Relaxed crystal structures

SnGe4Te4Se (R3m), relaxed in r2SCAN+rVV10:
{"group": "R3m", "cell": {"a": 4.179, "c": 54.037}, "sites": [["Sn", "3a", 0, 0, 0], ["Ge", "3a", 0, 0, 0.1965], ["Ge", "3a", 0, 0, 0.3971], ["Ge", "3a", 0, 0, 0.5959], ["Ge", "3a", 0, 0, 0.7969], ["Te", "3a", 0, 0, 0.0909], ["Te", "3a", 0, 0, 0.2897], ["Te", "3a", 0, 0, 0.4907], ["Te", "3a", 0, 0, 0.8902], ["Se", "3a", 0, 0, 0.6934]]}
